Relaxed crystal structures

Mg3V2O8 (R-3m), relaxed in HSE06:
{"group": "R-3m", "cell": {"a": 5.997, "c": 13.706}, "sites": [["Mg", "9d", 0.5, 0, 0.5], ["V", "6c", 0, 0, 0.3759], ["O", "6c", 0, 0, 0.2444], ["O", "18h", 0.8475, 0.1525, 0.4172]]}

Zn3V2O8 (R-3m), relaxed in HSE06:
{"group": "R-3m", "cell": {"a": 6.016, "c": 13.864}, "sites": [["Zn", "9d", 0.5, 0, 0.5], ["V", "6c", 0, 0, 0.3752], ["O", "6c", 0, 0, 0.2436], ["O", "18h", 0.8484, 0.1516, 0.4163]]}

Zn3V2O8 (R-3m), relaxed in r2SCAN:
{"group": "R-3m", "cell": {"a": 5.977, "c": 13.901}, "sites": [["Zn", "9d", 0.5, 0, 0.5], ["V", "6c", 0, 0, 0.3755], ["O", "6c", 0, 0, 0.2444], ["O", "18h", 0.8459, 0.1541, 0.4171]]}

V2Ir2Ge9 (Imm2), relaxed in HSE06:
{"group": "Imm2", "cell": {"a": 4.059, "b": 44.626, "c": 5.726}, "sites": [["Ge", "2a", 0, 0, 0], ["Ge", "2b", 0, 0.5, 0.7479], ["Ge", "4d", 0, 0.4552, 0.0015], ["Ge", "4d", 0, 0.0449, 0.7492], ["Ge", "4d", 0, 0.0903, -0.0053], ["Ge", "4d", 0, 0.411, 0.7413], ["Ge", "4d", 0, 0.3662, -0.0107], ["Ge", "4d", 0, 0.1363, 0.7622], ["Ir", "4d", 0, 0.1834, -0.0129], ["Ge", "4d", 0, 0.3189, 0.7393], ["V", "4d", 0, 0.32, 0.2419], ["Ir", "4d", 0, 0.2737, -0.0013], ["Ge", "4d", 0, 0.2283, 0.7461], ["V", "4d", 0, 0.2265, 0.2481]]}

V2Ni2Ga2Ge7 (Imm2), relaxed in HSE06:
{"group": "Imm2", "cell": {"a": 4.005, "b": 44.18, "c": 5.619}, "sites": [["Ge", "2a", 0, 0, 0], ["Ge", "2b", 0, 0.5, 0.7504], ["Ge", "4d", 0, 0.4546, 0.0018], ["Ge", "4d", 0, 0.0458, 0.7518], ["Ge", "4d", 0, 0.0921, -0.0042], ["Ge", "4d", 0, 0.4098, 0.7439], ["Ge", "4d", 0, 0.3644, -0.0116], ["Ge", "4d", 0, 0.139, 0.7655], ["Ni", "4d", 0, 0.1836, -0.0082], ["Ga", "4d", 0, 0.3158, 0.7321], ["V", "4d", 0, 0.3169, 0.2334], ["Ni", "4d", 0, 0.2725, -0.0008], ["Ga", "4d", 0, 0.2281, 0.7496], ["V", "4d", 0, 0.2271, 0.2513]]}

VIrGe (F-43m), relaxed in HSE06:
{"group": "F-43m", "cell": {"a": 5.777}, "sites": [["Ge", "4a", 0, 0, 0], ["V", "4b", 0.5, 0.5, 0.5], ["Ir", "4c", 0.25, 0.25, 0.25]]}

V2Ir2Ge7Si2 (Imm2), relaxed in HSE06:
{"group": "Imm2", "cell": {"a": 4.029, "b": 44.371, "c": 5.663}, "sites": [["Ge", "2a", 0, 0, 0], ["Ge", "2b", 0, 0.5, 0.7492], ["Ge", "4d", 0, 0.4547, 0.0014], ["Ge", "4d", 0, 0.0453, 0.7505], ["Ge", "4d", 0, 0.091, -0.0059], ["Ge", "4d", 0, 0.4099, 0.743], ["Ge", "4d", 0, 0.3639, -0.0178], ["Ge", "4d", 0, 0.1375, 0.7649], ["Ir", "4d", 0, 0.1845, 0.004], ["Si", "4d", 0, 0.3164, 0.7479], ["V", "4d", 0, 0.3197, 0.2544], ["Ir", "4d", 0, 0.2731, 0.0165], ["Si", "4d", 0, 0.228, 0.7631], ["V", "4d", 0, 0.227, 0.2663]]}

V2Ir2Ge9 (Imm2), relaxed in r2SCAN:
{"group": "Imm2", "cell": {"a": 4.064, "b": 44.564, "c": 5.743}, "sites": [["Ge", "2a", 0, 0, 0], ["Ge", "2b", 0, 0.5, 0.7476], ["Ge", "4d", 0, 0.4552, 0.0015], ["Ge", "4d", 0, 0.0448, 0.7489], ["Ge", "4d", 0, 0.0901, -0.0053], ["Ge", "4d", 0, 0.4111, 0.7406], ["Ge", "4d", 0, 0.3663, -0.0122], ["Ge", "4d", 0, 0.1359, 0.7588], ["Ir", "4d", 0, 0.1828, -0.0126], ["Ge", "4d", 0, 0.319, 0.7395], ["V", "4d", 0, 0.3203, 0.2428], ["Ir", "4d", 0, 0.2738, 0], ["Ge", "4d", 0, 0.228, 0.748], ["V", "4d", 0, 0.2263, 0.2491]]}

V2Ir2Ge9 (Imm2), relaxed in r2SCAN:
{"group": "Imm2", "cell": {"a": 4.063, "b": 133.599, "c": 5.74}, "sites": [["Ge", "2a", 0, 0, 0], ["Ge", "2b", 0, 0.5, 0.7479], ["Ge", "4d", 0, 0.485, 0], ["Ge", "4d", 0, 0.015, 0.7479], ["Ge", "4d", 0, 0.0299, 0], ["Ge", "4d", 0, 0.4701, 0.7479], ["Ge", "4d", 0, 0.4551, 0], ["Ge", "4d", 0, 0.0449, 0.7479], ["Ge", "4d", 0, 0.0598, 0], ["Ge", "4d", 0, 0.4402, 0.7479], ["Ge", "4d", 0, 0.4252, -0.0001], ["Ge", "4d", 0, 0.0748, 0.7478], ["Ge", "4d", 0, 0.0897, -0.0001], ["Ge", "4d", 0, 0.4103, 0.7478], ["Ge", "4d", 0, 0.3954, -0.0005], ["Ge", "4d", 0, 0.1047, 0.7472], ["Ge", "4d", 0, 0.1196, 0.0006], ["Ge", "4d", 0, 0.3804, 0.748], ["Ge", "4d", 0, 0.3653, -0.0062], ["Ge", "4d", 0, 0.1343, 0.7398], ["Ge", "4d", 0, 0.1493, -0.0133], ["Ge", "4d", 0, 0.35, 0.7582], ["Ir", "4d", 0, 0.3344, -0.0127], ["Ge", "4d", 0, 0.1651, 0.7398], ["V", "4d", 0, 0.1646, 0.2425], ["Ir", "4d", 0, 0.1802, 0.0008], ["Ge", "4d", 0, 0.3193, 0.7488], ["V", "4d", 0, 0.3198, 0.2501], ["Ir", "4d", 0, 0.3041, 0.002], ["Ge", "4d", 0, 0.1958, 0.7553], ["V", "4d", 0, 0.1958, 0.2502], ["Ir", "4d", 0, 0.2113, 0.0026], ["Ge", "4d", 0, 0.2887, 0.7555], ["V", "4d", 0, 0.2887, 0.2518], ["Ir", "4d", 0, 0.2732, 0.0026], ["Ge", "4d", 0, 0.2268, 0.7559], ["V", "4d", 0, 0.2268, 0.2514], ["Ir", "4d", 0, 0.2423, 0.0026], ["Ge", "4d", 0, 0.2577, 0.7559], ["V", "4d", 0, 0.2577, 0.2516]]}

V2Rh2Ge9 (Imm2), relaxed in HSE06:
{"group": "Imm2", "cell": {"a": 4.044, "b": 44.524, "c": 5.694}, "sites": [["Ge", "2a", 0, 0, 0], ["Ge", "2b", 0, 0.5, 0.7485], ["Ge", "4d", 0, 0.455, 0.0014], ["Ge", "4d", 0, 0.0451, 0.7499], ["Ge", "4d", 0, 0.0907, -0.0058], ["Ge", "4d", 0, 0.4106, 0.7421], ["Ge", "4d", 0, 0.3656, -0.0103], ["Ge", "4d", 0, 0.1372, 0.7652], ["Rh", "4d", 0, 0.1839, -0.0083], ["Ge", "4d", 0, 0.3179, 0.7433], ["V", "4d", 0, 0.3197, 0.2472], ["Rh", "4d", 0, 0.2734, 0.0049], ["Ge", "4d", 0, 0.2285, 0.7509], ["V", "4d", 0, 0.2266, 0.2546]]}
